Relaxed structures: GaTaO4

In GaTaO4, one Ga atom in 4 was replaced by Co or Hg. All runs used one cell of 24 atoms, in which the atoms and the lattice relaxed.

Co substituting for Ga in GaTaO4 (P2/c), 1 in 4, relaxed in r2SCAN:
24
Lattice="-4.5066 0 -4.9442 4.6243 0 -4.9715 4.5655 -5.5378 -0.0137" pbc="T T T"
Ta 2.386 -3.774 -8.683
Ga 0.099 -0.882 -8.653
O 5.682 -4.888 -7.81
O 1.334 -2.143 -7.84
O 3.427 -3.414 -7.032
O -0.951 -0.593 -7.001
Co 4.639 -4.742 -6.211
Ta 2.383 -1.789 -6.212
O 1.294 -3.388 -5.357
O 5.851 -3.414 -5.39
O 1.098 -0.593 -5.393
O -3.452 -0.619 -5.317
O 3.597 -4.888 -4.612
O 8.136 -4.919 -4.597
O -1.187 -2.143 -4.555
O 3.37 -2.124 -4.549
Ta 2.327 -3.781 -3.725
Ga 0.048 -0.882 -3.742
O 5.648 -4.919 -2.88
O 1.283 -2.124 -2.902
O 3.359 -3.388 -2.094
O -1.025 -0.619 -2.106
Ga 4.58 -4.641 -1.253
Ta 2.27 -1.789 -1.239

Co substituting for Ga in GaTaO4 (P2/c), 1 in 4, relaxed in PBEsol:
24
Lattice="-4.5007 0 -4.9413 4.6217 0 -4.9717 4.5612 -5.5318 -0.0152" pbc="T T T"
Ta 2.386 -3.764 -8.681
Ga 0.101 -0.879 -8.646
O 5.673 -4.874 -7.797
O 1.337 -2.147 -7.837
O 3.431 -3.413 -7.026
O -0.945 -0.586 -6.989
Co 4.637 -4.737 -6.211
Ta 2.385 -1.794 -6.208
O 1.293 -3.377 -5.354
O 5.842 -3.413 -5.396
O 1.097 -0.586 -5.403
O -3.442 -0.616 -5.308
O 3.601 -4.874 -4.625
O 8.126 -4.917 -4.6
O -1.186 -2.147 -4.554
O 3.366 -2.127 -4.544
Ta 2.326 -3.779 -3.725
Ga 0.051 -0.879 -3.745
O 5.648 -4.917 -2.88
O 1.285 -2.127 -2.905
O 3.359 -3.377 -2.096
O -1.028 -0.616 -2.111
Ga 4.576 -4.638 -1.254
Ta 2.267 -1.794 -1.242

Hg substituting for Ga in GaTaO4 (P2/c), 1 in 4, spin-polarized, relaxed in r2SCAN:
24
Lattice="-4.6634 0 -5.098 4.6271 0 -4.9816 4.6452 -5.7092 0.0582" pbc="T T T"
Ga -0.031 -0.96 -8.907
Ta 2.291 -3.871 -8.791
O 5.71 -5.102 -8.065
O 1.207 -2.149 -7.938
O -1.146 -0.79 -7.325
O 3.282 -3.362 -7.222
Ta 2.268 -1.846 -6.316
Hg 4.623 -4.793 -6.242
O -3.604 -0.643 -5.539
O 1.283 -3.537 -5.44
O 5.964 -3.362 -5.261
O 1.1 -0.79 -5.275
O 3.38 -2.242 -4.651
O -1.252 -2.149 -4.662
O 8.204 -5.022 -4.546
O 3.535 -5.102 -4.418
Ta 2.309 -3.771 -3.751
Ga -0.015 -0.96 -3.693
O 1.238 -2.242 -2.85
O 5.704 -5.022 -2.839
O 3.335 -3.537 -2.061
O -1.069 -0.643 -2.079
Ga 4.641 -4.771 -1.202
Ta 2.35 -1.846 -1.185

Hg substituting for Ga in GaTaO4 (P2/c), 1 in 4, spin-polarized, relaxed in PBEsol:
24
Lattice="-4.6599 0 -5.0972 4.6209 0 -4.9782 4.6404 -5.71 0.0595" pbc="T T T"
Ga -0.029 -0.956 -8.904
Ta 2.286 -3.859 -8.786
O 5.711 -5.106 -8.054
O 1.207 -2.156 -7.936
O -1.145 -0.791 -7.322
O 3.286 -3.36 -7.214
Ta 2.265 -1.855 -6.31
Hg 4.616 -4.802 -6.238
O -3.6 -0.641 -5.542
O 1.279 -3.532 -5.436
O 5.946 -3.36 -5.261
O 1.097 -0.791 -5.272
O -1.256 -2.156 -4.659
O 3.376 -2.244 -4.648
O 8.194 -5.019 -4.539
O 3.522 -5.106 -4.421
Ta 2.306 -3.767 -3.749
Ga -0.02 -0.956 -3.69
O 5.698 -5.019 -2.839
O 1.235 -2.244 -2.849
O 3.332 -3.532 -2.061
O -1.07 -0.641 -2.074
Ga 4.636 -4.771 -1.2
Ta 2.346 -1.855 -1.187
